Relaxed point defects in Y6MgSi2S14 (P3)

Each is one defect in a periodic cell, named by the atoms that it adds and removes. Nearby atoms may have rearranged, and its site needn't be the most stable one. Unless it was free, the lattice is the bulk crystal's, which may come from another functional.

Y in place of one S atom (Mg3S41Si6Y19, charge +2, atomic moments summing to 0.8 μB), loosely relaxed in r2SCAN:
69
Lattice="9.8813 0 -5.6635 -4.9407 8.5575 -5.6635 4.9407 8.5575 5.6635" pbc="T T T"
Mg 4.957 8.573 -9.748
Y 5.487 5.479 -8.527
Y 7.378 10.58 -8.497
S 4.48 10.888 -8.473
Y 2.059 9.435 -8.362
S 3.347 7.143 -8.291
S 6.944 7.819 -8.328
S -0.318 9.467 -7.017
S 8.376 12.679 -6.997
S 6.787 3.569 -6.929
Y 7.465 15.199 -5.76
Y -2.028 7.349 -5.73
Y 7.918 7.626 -5.71
Y 4.489 11.704 -5.732
Y 2.565 6.569 -5.637
S 2.982 9.335 -5.517
S 6.621 9.94 -5.475
S 7.925 0.915 -5.384
S -3.122 9.793 -5.402
S 5.49 6.242 -5.245
Y 7.334 4.108 -4.23
S 1.536 4.487 -4.172
S 0.285 7.642 -4.214
S 10.185 7.706 -4.197
S 6.507 13.052 -4.236
S 3.126 13.563 -4.213
S 4.924 2.786 -4.089
Mg 4.979 8.571 -4.093
S 9.909 11.426 -4.054
S 0.032 11.464 -4.119
Si 9.744 5.684 -3.492
Si -0.01 5.719 -3.351
Si 4.975 14.256 -3.391
Y 2.461 1.891 -2.952
Y 11.953 9.687 -2.86
Y 2.022 9.803 -2.889
Y 7.367 10.532 -2.828
Y 0.469 14.061 -2.849
S 3.117 7.323 -2.7
S 7.002 7.693 -2.728
S 4.627 10.704 -2.743
Y 5.095 5.703 -2.479
S 6.711 3.604 -1.444
S 9.605 9.453 -1.381
S -0.282 9.551 -1.369
S 3.25 4.017 -1.303
S 9.874 5.732 -1.334
S 1.852 12.184 -1.344
S 8.371 12.659 -1.34
S 4.998 14.265 -1.289
S -0.064 5.714 -1.229
Si 4.868 2.851 -0.542
Si 9.838 11.369 -0.531
Si 0.033 11.472 -0.485
Y -0.046 2.999 -0.201
Y 7.886 7.421 -0.067
Y 4.491 11.634 -0.066
Y 2.431 6.693 0.052
S 6.666 9.889 0.126
S 5.214 6.435 0.183
S 2.945 9.409 0.197
S 0.304 15.003 0.215
S 1.601 4.528 1.493
S 10.233 7.645 1.452
Mg 4.955 8.571 1.51
S 3.121 13.528 1.477
S 3.271 7.246 2.934
S 6.977 7.764 2.897
S 4.673 10.684 2.896

Y in place of one S atom (Mg3S41Si6Y19, charge +4, atomic moments summing to 0.4 μB), relaxed in r2SCAN:
69
Lattice="9.8813 0 -5.6635 -4.9407 8.5575 -5.6635 4.9407 8.5575 5.6635" pbc="T T T"
Mg 4.847 8.568 -10.201
S 3.257 7.216 -8.564
S 4.515 10.643 -8.6
S 6.938 7.788 -8.491
S 8.27 12.624 -7.098
S 6.809 3.485 -7.044
Y 4.916 8.561 -7.009
S -0.352 9.477 -7.042
Y 9.431 3.196 -5.86
Y -2.054 7.441 -5.871
Y 7.409 15.027 -5.868
Y 2.415 6.494 -5.592
Y 7.932 7.423 -5.615
Y 4.374 11.765 -5.584
S 2.89 9.33 -5.505
S 5.247 6.445 -5.448
S 6.55 9.908 -5.44
S 1.417 4.437 -4.204
S 8.042 4.978 -4.229
S 10.211 7.618 -4.216
S 0.231 7.662 -4.237
S 6.476 13.044 -4.208
S 3.114 13.672 -4.189
S 4.943 2.892 -4.108
S 0.028 11.42 -4.118
S 9.77 11.379 -4.138
Mg 4.921 8.561 -3.803
Si -0.085 5.726 -3.409
Si 9.871 5.679 -3.396
Si 4.983 14.34 -3.407
Y -2.452 10.592 -3.092
Y 11.841 9.707 -3.048
Y 10.396 13.902 -3.045
Y 6.798 1.14 -2.905
Y 2.376 1.983 -2.897
Y 0.446 14.077 -2.89
Y 5.454 5.486 -2.767
S 3.191 7.139 -2.788
S 7.016 7.791 -2.755
Y 1.952 9.641 -2.785
S 4.519 10.766 -2.786
Y 7.319 10.554 -2.739
S 6.777 3.523 -1.357
S 3.403 4.086 -1.379
S -0.422 9.474 -1.392
S 9.63 9.473 -1.354
S 1.749 12.118 -1.384
S 8.408 12.696 -1.372
S 9.835 5.678 -1.304
S -0.04 5.75 -1.315
S 4.953 14.311 -1.315
Si -0.084 11.412 -0.572
Si 4.919 2.855 -0.541
Si 9.901 11.416 -0.533
Y 2.538 6.591 -0.084
Y 7.83 7.514 -0.053
Y 4.376 11.632 -0.104
S 1.624 1.361 0.018
S 0.272 14.959 0.035
S 5.257 6.425 0.123
S 2.878 9.342 0.06
S 6.599 9.966 0.099
S 10.264 7.699 1.345
S 1.515 4.469 1.396
S 3.049 13.581 1.369
Mg 4.917 8.579 1.456
S 6.963 7.823 2.814
S 3.232 7.262 2.903
S 4.524 10.672 2.887

Y in place of one S atom (Mg3S41Si6Y19, charge -2, atomic moments summing to 1.9 μB), relaxed in r2SCAN:
69
Lattice="9.8813 0 -5.6635 -4.9407 8.5575 -5.6635 4.9407 8.5575 5.6635" pbc="T T T"
Mg 4.872 8.534 -9.757
Y 5.445 5.451 -8.474
S 3.25 7.089 -8.454
S 6.946 7.734 -8.41
Y 7.17 10.434 -8.374
S 4.475 10.652 -8.41
Y 1.94 9.632 -8.312
S 8.475 12.613 -7.184
S 6.744 3.479 -7.014
S -0.293 9.584 -6.725
Y 9.268 2.988 -5.681
Y 2.586 6.508 -5.727
Y 7.8 7.433 -5.72
Y -1.975 7.591 -5.709
S 3.081 9.128 -5.676
Y 4.254 11.588 -5.689
Y 7.502 15.142 -5.706
S 5.323 6.298 -5.517
S 6.638 9.913 -5.538
Si 0.534 11.042 -5.152
S 6.442 12.988 -4.294
S 1.466 4.421 -4.235
S 11.136 4.42 -4.207
S 7.96 5.008 -4.157
S 0.314 7.563 -4.227
S 10.163 7.668 -4.22
Mg 4.996 8.486 -4.221
S 9.862 11.374 -4.167
S 3.109 13.654 -4.172
S 4.941 2.83 -4.014
Si -0.068 5.642 -3.421
Si 4.987 14.268 -3.398
Si 9.759 5.77 -3.348
Y 2 9.588 -3.091
S 3.314 7.189 -2.95
Y 7.335 10.508 -2.885
S 4.576 10.663 -2.852
S 6.973 7.808 -2.785
Y 11.973 9.588 -2.796
Y 2.469 2.182 -2.658
Y 5.411 5.429 -2.637
Y 0.992 14.337 -2.33
S -0.297 9.4 -1.468
S 9.563 9.462 -1.358
S 1.88 11.945 -1.442
S 8.365 12.595 -1.357
S 3.221 4.352 -1.329
S -0.202 5.645 -1.322
S 9.851 5.759 -1.265
S 4.986 14.229 -1.308
S 6.746 3.459 -1.163
Si 0.034 11.308 -0.608
Si 9.864 11.37 -0.459
Y 2.272 6.785 -0.449
Y 4.443 11.584 -0.121
Y 7.861 7.55 -0.023
S 5.334 6.548 0.094
S 12.735 9.295 0.202
S 6.64 9.98 0.17
S 1.602 1.366 0.257
S 2.96 9.361 0.274
S 0.333 14.963 0.252
Y 3.846 4.631 1.279
S 3.067 13.532 1.355
S 10.238 7.653 1.472
Mg 4.99 8.588 1.55
S 7.148 8.057 2.89
S 3.394 7.098 2.961
S 4.596 10.697 2.973

Y in place of one Si atom (Mg3S42Si5Y19, charge -1), loosely relaxed in r2SCAN:
69
Lattice="9.8813 0 -5.6635 -4.9407 8.5575 -5.6635 4.9407 8.5575 5.6635" pbc="T T T"
Mg 4.922 8.493 -9.776
Y 2.044 9.641 -8.473
Y 5.387 5.461 -8.374
S 6.91 7.737 -8.431
S 4.614 10.688 -8.402
S 3.247 7.176 -8.345
S 8.112 12.788 -7.244
S -0.316 9.467 -6.999
S 6.794 3.572 -6.831
Y 7.897 7.456 -5.783
Y 7.443 15.103 -5.786
Y 9.373 3.048 -5.667
Y 2.553 6.596 -5.664
Y -2.079 7.379 -5.724
Y 4.527 11.625 -5.726
S 5.292 6.452 -5.452
S 2.98 9.361 -5.491
S 6.764 9.931 -5.454
S 0.302 7.592 -4.298
S 3.159 13.579 -4.3
S 1.506 4.455 -4.205
S 8.047 5.029 -4.208
S 10.179 7.684 -4.209
S 6.507 13.017 -4.209
Mg 5.004 8.574 -4.112
S -0.002 11.408 -4.088
S 4.938 2.851 -3.976
S 9.879 11.407 -3.549
Si -0.02 5.688 -3.401
Si 9.878 5.735 -3.402
Si 4.969 14.252 -3.401
Y 2.045 9.704 -2.887
Y -2.504 10.491 -2.887
Y 0.457 14.036 -2.891
Y 2.386 1.965 -2.807
Y 5.448 5.508 -2.81
S 4.666 10.674 -2.763
S 3.261 7.212 -2.741
S 6.986 7.78 -2.686
Y 11.916 9.719 -2.711
Y 7.398 10.492 -2.707
S -0.311 9.195 -1.576
S 2.076 12.251 -1.577
S 6.776 3.55 -1.337
S 3.415 4.095 -1.335
S -0.011 5.666 -1.305
S 9.852 5.736 -1.307
S 4.981 14.274 -1.306
S 9.577 9.44 -1.168
S 8.325 12.655 -1.168
Si 4.939 2.851 -0.511
Si 9.878 11.408 -0.391
Y -0.003 11.416 -0.345
Y 2.487 6.669 -0.06
Y 4.418 11.672 -0.124
Y 7.833 7.472 0.001
S 1.672 1.291 0.172
S 5.224 6.457 0.172
S 12.823 9.302 0.21
S 2.838 9.455 0.21
S 6.583 9.912 0.211
S 0.274 14.841 0.213
S 1.483 4.502 1.363
S 10.214 7.633 1.457
S 3.082 13.531 1.455
Mg 4.895 8.605 1.552
S 3.25 7.264 2.899
S 6.95 7.773 2.92
S 4.59 10.717 2.982

Mg in place of one S atom (Mg4S41Si6Y18, charge +2), relaxed in r2SCAN:
69
Lattice="9.8813 0 -5.6635 -4.9407 8.5575 -5.6635 4.9407 8.5575 5.6635" pbc="T T T"
Mg 4.969 8.533 -9.779
Y 5.477 5.473 -8.567
Y 2.084 9.564 -8.472
Y 7.372 10.558 -8.525
S 4.568 10.748 -8.464
S 6.969 7.796 -8.382
S 3.332 7.159 -8.33
S -0.271 9.481 -7.031
S 8.377 12.651 -7.003
S 6.857 3.615 -6.897
Y 9.688 2.947 -5.783
Y 7.887 7.657 -5.778
Y 7.47 15.143 -5.766
Y 2.552 6.594 -5.677
Y -2 7.379 -5.736
Y 4.451 11.677 -5.749
S 2.979 9.337 -5.493
S 6.619 9.95 -5.463
S 5.45 6.319 -5.221
Mg 7.074 4.476 -4.508
S 1.553 4.486 -4.182
S 0.302 7.634 -4.21
S 10.074 7.573 -4.187
S 6.486 13.031 -4.245
S 3.121 13.554 -4.192
S 5.099 2.906 -4.074
Mg 4.969 8.597 -4.065
S 0.033 11.456 -4.111
S 9.919 11.408 -4.038
Si 9.594 5.546 -3.514
Si 0.001 5.704 -3.354
Si 4.972 14.255 -3.392
Y 2.475 1.934 -2.884
Y 2.019 9.789 -2.891
Y 11.989 9.667 -2.8
Y 7.374 10.54 -2.812
Y 0.501 14.052 -2.817
S 6.985 7.746 -2.677
S 4.627 10.707 -2.707
S 3.115 7.316 -2.648
Y 5.134 5.763 -2.4
S 6.754 3.636 -1.438
S 9.755 5.647 -1.375
S -0.278 9.529 -1.361
S 9.624 9.478 -1.352
S 3.314 4.044 -1.28
S 1.853 12.147 -1.329
S 8.423 12.667 -1.329
S 5.006 14.262 -1.291
S -0.067 5.685 -1.24
Si 4.941 2.865 -0.542
Si 0.031 11.449 -0.473
Si 9.901 11.391 -0.511
Y 7.87 7.425 -0.026
Y 4.486 11.62 -0.048
Y 2.404 6.664 0.079
S 1.794 1.264 0.202
S 5.214 6.448 0.23
S 12.875 9.354 0.188
S 6.688 9.912 0.18
S 0.326 14.968 0.176
S 2.926 9.387 0.262
S 10.237 7.631 1.423
S 1.483 4.469 1.48
S 3.13 13.531 1.458
Mg 4.961 8.577 1.556
S 3.237 7.191 2.921
S 6.995 7.778 2.911
S 4.678 10.694 2.941

Mg in place of one S atom (Mg4S41Si6Y18, charge +4), loosely relaxed in r2SCAN:
69
Lattice="9.8813 0 -5.6635 -4.9407 8.5575 -5.6635 4.9407 8.5575 5.6635" pbc="T T T"
Mg 4.936 8.586 -9.756
Y 5.466 5.511 -8.458
S 3.272 7.215 -8.359
S 6.934 7.866 -8.366
Y 1.983 9.622 -8.442
S 4.499 10.998 -8.369
S -0.373 9.448 -7.001
S 8.349 12.662 -6.966
S 6.796 3.573 -6.905
Y 9.462 2.901 -5.939
Y 7.835 7.509 -5.779
Y 2.476 6.581 -5.713
Y -2.071 7.423 -5.692
S 5.299 6.364 -5.489
S 2.911 9.33 -5.511
Y 4.516 11.502 -5.509
Y 7.524 15.176 -5.426
S 6.684 9.84 -5.34
S 10.256 7.73 -4.269
S 3.11 13.524 -4.263
S 1.489 4.444 -4.194
S 0.263 7.611 -4.173
Mg 4.931 8.471 -4.181
S 4.915 2.756 -4.075
S -0.015 11.411 -4.089
S 9.865 11.486 -4.061
S 6.462 13.012 -4.105
Si -0.059 5.669 -3.357
Si 4.898 14.257 -3.343
Y 2.424 1.874 -2.968
Si 11.096 6.266 -3.036
Y 11.837 9.821 -2.951
Y 5.058 5.331 -2.909
Y 1.986 9.699 -2.889
Y -2.477 10.582 -2.859
Y 0.475 13.985 -2.861
S 7.24 6.928 -2.849
S 3.206 7.21 -2.825
Y 7.367 10.637 -2.777
Mg 8.462 4.742 -2.679
S 4.622 10.576 -2.742
S 6.662 3.553 -1.368
S 9.561 9.452 -1.395
S 1.832 12.114 -1.369
S 3.23 3.988 -1.338
S -0.314 9.499 -1.339
S 8.387 12.663 -1.309
S 4.878 14.248 -1.255
S -0.106 5.633 -1.227
S 10.081 5.779 -1.229
Si 4.8 2.824 -0.507
Si 0.007 11.435 -0.492
Si 9.877 11.372 -0.502
Y 2.475 6.637 -0.292
Y 4.422 11.626 -0.075
Y 7.82 7.405 -0.045
S 6.622 9.849 0.035
S 2.92 9.342 0.139
S 1.67 1.351 0.23
S 5.139 6.363 0.194
S 0.325 15.001 0.224
S 12.809 9.384 0.279
Mg 4.927 8.535 1.368
S 1.558 4.571 1.45
S 10.131 7.646 1.515
S 3.061 13.528 1.474
S 4.589 10.6 2.846
S 6.846 7.746 2.888
S 3.07 7.212 3.142

Mg in place of one S atom (Mg4S41Si6Y18, charge -2), relaxed in r2SCAN:
69
Lattice="9.8813 0 -5.6635 -4.9407 8.5575 -5.6635 4.9407 8.5575 5.6635" pbc="T T T"
Mg 4.983 8.513 -9.789
Y 5.454 5.513 -8.48
S 3.272 7.212 -8.441
S 4.712 10.7 -8.421
S 6.983 7.761 -8.334
S -0.24 9.482 -7.06
S 8.396 12.627 -6.985
S 6.797 3.65 -6.863
Y 4.477 11.657 -5.798
Y 2.53 6.678 -5.729
Y -2.026 7.396 -5.73
Y 7.49 15.127 -5.742
Y 9.571 3.011 -5.603
Y 7.769 7.456 -5.59
S 2.916 9.439 -5.463
S 5.184 6.492 -5.408
S 6.635 9.927 -5.442
S 1.539 4.522 -4.187
S 10.159 7.54 -4.188
S 0.272 7.65 -4.203
S 6.455 13.03 -4.234
S 3.109 13.553 -4.243
S 4.87 2.922 -4.062
Mg 7.353 4.263 -4.134
Mg 4.901 8.629 -4.085
S 0.057 11.422 -4.103
S 9.932 11.406 -4.033
Si 9.785 5.464 -3.574
Si 4.936 14.269 -3.411
Si -0.007 5.716 -3.332
Y 7.02 1.225 -3.023
Y 2.021 9.759 -2.86
Y 0.487 14.034 -2.854
Y 2.405 1.974 -2.787
Y -2.473 10.508 -2.845
Y 7.359 10.53 -2.833
Y 5.201 5.66 -2.673
S 3.125 7.324 -2.671
S 6.942 7.833 -2.731
Y 11.991 9.672 -2.725
S 4.604 10.737 -2.681
S 6.78 3.652 -1.47
S 9.841 5.648 -1.401
S 8.347 12.687 -1.356
S 3.391 4.063 -1.291
S -0.282 9.483 -1.312
S 9.589 9.529 -1.332
S 1.852 12.138 -1.323
S 4.956 14.264 -1.31
S -0.049 5.699 -1.222
Si 4.992 2.856 -0.552
Si 0.041 11.408 -0.463
Si 9.853 11.467 -0.488
Y 7.85 7.439 -0.087
Y 2.493 6.623 0.031
Y 4.477 11.605 -0.02
S 12.866 9.262 0.085
S 1.787 1.248 0.211
S 5.264 6.44 0.189
S 6.657 9.906 0.215
S 0.349 14.931 0.19
S 2.929 9.388 0.284
S 10.191 7.63 1.391
S 1.765 4.447 1.477
S 3.122 13.544 1.474
Mg 4.961 8.575 1.563
S 3.284 7.185 2.917
S 6.985 7.767 2.917
S 4.63 10.716 2.944

Mg in place of one S atom (Mg4S41Si6Y18, charge +3, atomic moments summing to 0.4 μB), loosely relaxed in r2SCAN:
69
Lattice="9.8813 0 -5.6635 -4.9407 8.5575 -5.6635 4.9407 8.5575 5.6635" pbc="T T T"
Mg 4.94 8.591 -9.749
Y 5.449 5.491 -8.47
Y 2.006 9.648 -8.462
S 3.266 7.205 -8.362
S 6.943 7.83 -8.377
S 4.573 10.898 -8.364
S -0.339 9.474 -7.004
S 8.359 12.636 -6.968
S 6.767 3.568 -6.933
Y 9.394 2.994 -5.799
Y 2.48 6.571 -5.719
Y -2.079 7.436 -5.683
Y 7.825 7.443 -5.749
Y 4.506 11.519 -5.581
S 5.287 6.351 -5.493
S 2.926 9.325 -5.517
S 6.677 9.839 -5.396
Y 7.499 15.162 -5.417
S 10.242 7.694 -4.26
S 3.1 13.518 -4.256
S 1.486 4.441 -4.194
S 0.267 7.613 -4.195
S 4.902 2.784 -4.066
Mg 4.966 8.477 -4.145
S 0.017 11.417 -4.101
S 9.849 11.446 -4.061
S 6.449 12.987 -4.126
Si -0.055 5.673 -3.366
Si 4.898 14.236 -3.351
Mg 8.473 4.77 -3.035
Si 11.085 6.222 -3.036
Y 2.403 1.9 -2.904
Y 5.143 5.383 -2.912
Y 2.002 9.699 -2.907
Y 11.841 9.818 -2.912
Y -2.469 10.545 -2.86
S 3.198 7.198 -2.83
S 7.08 7.321 -2.783
Y 7.367 10.502 -2.786
Y 0.485 13.979 -2.837
S 4.616 10.588 -2.735
S 6.732 3.604 -1.389
S 3.301 4.029 -1.351
S 9.573 9.442 -1.353
S 1.832 12.093 -1.354
S 9.957 5.714 -1.305
S -0.3 9.464 -1.346
S 8.352 12.624 -1.337
S 4.879 14.242 -1.261
S -0.086 5.65 -1.244
Si 4.871 2.856 -0.525
Si 0.007 11.396 -0.49
Si 9.861 11.38 -0.493
Y 2.481 6.635 -0.295
Y 4.431 11.614 -0.062
Y 7.793 7.418 -0.028
S 6.619 9.861 0.108
S 1.665 1.371 0.211
S 5.137 6.386 0.237
S 2.925 9.329 0.177
S 0.31 14.993 0.22
S 12.802 9.375 0.28
S 1.636 4.549 1.446
Mg 4.923 8.554 1.435
S 10.129 7.627 1.504
S 3.063 13.528 1.465
S 6.856 7.746 2.925
S 4.574 10.619 2.911
S 3.04 7.19 3.18

Mg in place of one S atom (Mg4S41Si6Y18, charge +1, atomic moments summing to 0.5 μB), loosely relaxed in r2SCAN:
69
Lattice="9.8813 0 -5.6635 -4.9407 8.5575 -5.6635 4.9407 8.5575 5.6635" pbc="T T T"
Mg 4.972 8.526 -9.776
Y 5.461 5.482 -8.559
S 6.975 7.782 -8.355
S 4.645 10.702 -8.408
S 3.32 7.199 -8.335
S 6.798 3.594 -6.954
S -0.243 9.482 -7.047
S 8.377 12.641 -7.018
Y 4.478 11.667 -5.765
Y 7.466 15.125 -5.772
Y 9.554 2.959 -5.71
Y 2.55 6.615 -5.697
Y -2.009 7.402 -5.728
Y 7.923 7.616 -5.716
S 2.993 9.348 -5.472
S 6.636 9.925 -5.444
S 5.465 6.283 -5.218
Mg 7.126 4.363 -4.511
S 1.553 4.503 -4.172
S 0.308 7.648 -4.213
S 10.147 7.672 -4.172
S 6.485 13.025 -4.24
S 3.128 13.542 -4.198
S 4.984 2.915 -4.082
Mg 4.975 8.58 -4.063
S 0.054 11.446 -4.114
S 9.906 11.41 -4.05
Si 9.591 5.643 -3.518
Si 4.972 14.255 -3.39
Si 0 5.722 -3.349
Y 7.035 1.128 -2.929
Y 2.04 9.781 -2.87
Y -2.499 10.538 -2.873
Y 2.435 1.944 -2.84
Y 11.964 9.653 -2.806
Y 7.37 10.534 -2.813
Y 0.51 14.045 -2.823
S 3.129 7.306 -2.652
S 6.987 7.738 -2.676
S 4.638 10.697 -2.687
Y 5.137 5.726 -2.437
S 6.771 3.637 -1.449
S 9.787 5.688 -1.367
S -0.278 9.521 -1.366
S 3.332 4.046 -1.258
S 9.596 9.485 -1.345
S 1.855 12.145 -1.323
S 8.382 12.682 -1.346
S 4.996 14.262 -1.287
S -0.061 5.701 -1.235
Si 4.964 2.858 -0.546
Si 0.026 11.441 -0.48
Si 9.858 11.409 -0.519
Y 7.879 7.428 -0.025
Y 4.489 11.616 -0.021
Y 2.424 6.656 0.083
S 12.861 9.275 0.135
S 1.771 1.272 0.199
S 5.232 6.441 0.219
S 2.943 9.386 0.241
S 6.681 9.909 0.196
S 0.332 14.96 0.18
S 10.235 7.627 1.428
S 1.456 4.5 1.475
S 3.131 13.549 1.461
Mg 4.962 8.578 1.556
S 3.266 7.179 2.907
S 6.996 7.772 2.915
S 4.646 10.7 2.937

Mg in place of one S atom (Mg4S41Si6Y18, charge -1, atomic moments summing to 0.6 μB), loosely relaxed in r2SCAN:
69
Lattice="9.8813 0 -5.6635 -4.9407 8.5575 -5.6635 4.9407 8.5575 5.6635" pbc="T T T"
Mg 4.97 8.528 -9.782
Y 5.457 5.501 -8.495
S 3.293 7.216 -8.396
S 4.679 10.736 -8.422
S 6.975 7.779 -8.336
S -0.243 9.469 -7.049
S 8.386 12.635 -7.002
S 6.782 3.631 -6.883
Y 4.481 11.665 -5.793
Y 2.555 6.658 -5.722
Y -2.019 7.411 -5.732
Y 7.854 7.551 -5.659
Y 7.485 15.127 -5.748
Y 9.519 3.003 -5.648
S 2.966 9.401 -5.469
S 6.64 9.934 -5.451
S 5.291 6.433 -5.38
S 1.549 4.519 -4.179
S 10.175 7.625 -4.189
S 0.293 7.658 -4.217
S 6.472 13.022 -4.233
S 3.119 13.544 -4.23
S 4.868 2.895 -4.055
Mg 7.297 4.21 -4.133
Mg 4.942 8.597 -4.08
S 0.045 11.421 -4.096
S 9.913 11.41 -4.037
Si 9.724 5.57 -3.538
Si 4.952 14.259 -3.404
Si 0.003 5.731 -3.345
Y 7.009 1.192 -3.006
Y 2.038 9.762 -2.868
Y -2.486 10.521 -2.865
Y 0.494 14.035 -2.856
Y 2.404 1.958 -2.803
Y 7.361 10.527 -2.819
S 3.145 7.313 -2.67
S 6.996 7.779 -2.748
Y 11.974 9.675 -2.747
S 4.626 10.714 -2.675
Y 5.201 5.626 -2.617
S 6.772 3.614 -1.435
S 9.85 5.682 -1.373
S 8.35 12.684 -1.354
S 3.362 4.044 -1.265
S -0.279 9.501 -1.337
S 9.582 9.517 -1.332
S 1.85 12.139 -1.324
S 4.971 14.259 -1.302
S -0.054 5.716 -1.232
Si 4.973 2.841 -0.538
Si 0.029 11.425 -0.467
Si 9.844 11.449 -0.486
Y 7.859 7.43 -0.08
Y 2.474 6.646 0.035
Y 4.476 11.607 -0.003
S 12.858 9.251 0.089
S 1.761 1.263 0.202
S 5.252 6.435 0.183
S 6.657 9.901 0.198
S 0.347 14.946 0.195
S 2.936 9.388 0.26
S 10.202 7.624 1.404
S 1.625 4.484 1.465
S 3.128 13.559 1.472
Mg 4.957 8.573 1.555
S 3.286 7.182 2.91
S 6.988 7.761 2.912
S 4.629 10.718 2.935

Si in place of one S atom (Mg3S41Si7Y18, charge -2), loosely relaxed in r2SCAN:
69
Lattice="9.8813 0 -5.6635 -4.9407 8.5575 -5.6635 4.9407 8.5575 5.6635" pbc="T T T"
Mg 4.963 8.563 -9.762
Y 5.403 5.521 -8.491
Y 7.385 10.51 -8.508
S 3.229 7.276 -8.423
S 6.986 7.752 -8.376
S 4.708 10.627 -8.277
S 6.723 3.542 -7.063
S -0.231 9.493 -7.052
S 8.364 12.636 -6.991
Y 2.503 6.696 -5.754
Y 9.424 3.133 -5.745
Y -2.043 7.447 -5.698
Y 4.512 11.636 -5.698
Y 7.467 15.183 -5.676
Y 7.826 7.311 -5.62
S 5.157 6.471 -5.502
S 2.936 9.419 -5.402
S 6.649 9.879 -5.419
S 1.555 4.505 -4.24
Si 7.833 4.749 -4.211
S 10.184 7.574 -4.169
S 0.304 7.675 -4.223
S 6.48 13.045 -4.176
S 3.117 13.553 -4.195
S 4.831 2.852 -4.106
Mg 4.928 8.569 -4.082
S 0.001 11.398 -4.051
S 9.879 11.41 -4.072
Si 9.751 5.56 -3.375
Si 0.032 5.729 -3.391
Si 4.944 14.292 -3.381
Y 7.032 1.412 -3.006
Y 5.416 5.466 -2.882
Y 2.419 1.941 -2.832
Y 11.89 9.637 -2.85
Y 2.047 9.679 -2.807
Y 7.355 10.496 -2.843
Y 0.48 14.037 -2.831
S 3.235 7.222 -2.684
S 6.947 7.783 -2.711
S 4.62 10.719 -2.666
S 8.323 12.653 -1.376
S 6.76 3.62 -1.318
S 3.411 4.063 -1.33
S 0.022 5.717 -1.299
S -0.3 9.464 -1.329
S 9.558 9.472 -1.35
S 1.832 12.117 -1.323
S 4.933 14.276 -1.285
S 9.98 5.714 -1.231
Si 4.958 2.85 -0.487
Si -0.001 11.394 -0.495
Si 9.846 11.425 -0.535
Y 7.846 7.397 -0.074
Y 2.496 6.579 0.013
Y 4.467 11.602 -0.005
S 12.855 9.354 0.135
S 1.72 1.311 0.2
S 5.247 6.414 0.226
S 2.922 9.345 0.204
S 6.637 9.867 0.208
S 0.327 14.968 0.204
S 10.169 7.668 1.449
S 1.573 4.446 1.478
S 3.137 13.568 1.45
Mg 4.941 8.544 1.561
S 4.601 10.704 2.885
S 3.276 7.192 2.953
S 6.97 7.767 2.96

Si in place of one S atom (Mg3S41Si7Y18, charge -1, atomic moments summing to 0.5 μB), loosely relaxed in r2SCAN:
69
Lattice="9.8813 0 -5.6635 -4.9407 8.5575 -5.6635 4.9407 8.5575 5.6635" pbc="T T T"
Mg 4.958 8.554 -9.755
Y 5.417 5.509 -8.485
Y 7.378 10.526 -8.51
S 3.24 7.252 -8.397
S 6.97 7.774 -8.357
S 4.661 10.686 -8.335
S 6.745 3.554 -7.038
S -0.258 9.473 -7.033
S 8.363 12.646 -6.999
Y 9.468 3.048 -5.743
Y 2.513 6.666 -5.718
Y -2.045 7.43 -5.705
Y 4.482 11.644 -5.705
Y 7.472 15.173 -5.7
Y 7.808 7.44 -5.632
S 5.209 6.459 -5.478
S 2.935 9.396 -5.423
S 6.634 9.911 -5.435
S 1.534 4.5 -4.208
S 10.186 7.597 -4.201
S 0.292 7.657 -4.2
S 6.476 13.046 -4.191
S 3.116 13.565 -4.206
S 4.866 2.841 -4.091
Si 7.855 4.685 -4.134
Mg 4.926 8.577 -4.08
S 0.013 11.401 -4.065
S 9.875 11.413 -4.066
Si 9.822 5.607 -3.401
Si -0.001 5.715 -3.363
Si 4.944 14.286 -3.379
Y 6.999 1.263 -2.949
Y 2.428 1.938 -2.852
Y 5.401 5.479 -2.854
Y 2.037 9.683 -2.817
Y 11.906 9.658 -2.845
Y 7.349 10.52 -2.827
Y 0.479 14.04 -2.847
S 3.232 7.22 -2.697
S 6.961 7.796 -2.736
S 4.607 10.723 -2.689
S 9.568 9.479 -1.352
S 6.767 3.586 -1.342
S 3.408 4.058 -1.336
S -0.025 5.707 -1.26
S 9.953 5.714 -1.266
S -0.312 9.478 -1.329
S 1.827 12.121 -1.33
S 8.338 12.659 -1.35
S 4.941 14.274 -1.281
Si 4.95 2.841 -0.498
Si -0.004 11.412 -0.49
Si 9.864 11.423 -0.521
Y 7.847 7.42 -0.079
Y 2.512 6.594 -0.01
Y 4.46 11.61 -0.018
S 1.731 1.301 0.21
S 5.255 6.417 0.198
S 12.842 9.342 0.157
S 2.922 9.354 0.201
S 6.637 9.881 0.191
S 0.322 14.967 0.214
S 10.179 7.661 1.442
S 1.604 4.458 1.462
Mg 4.943 8.548 1.546
S 3.116 13.56 1.458
S 3.272 7.2 2.937
S 6.97 7.769 2.942
S 4.61 10.699 2.896
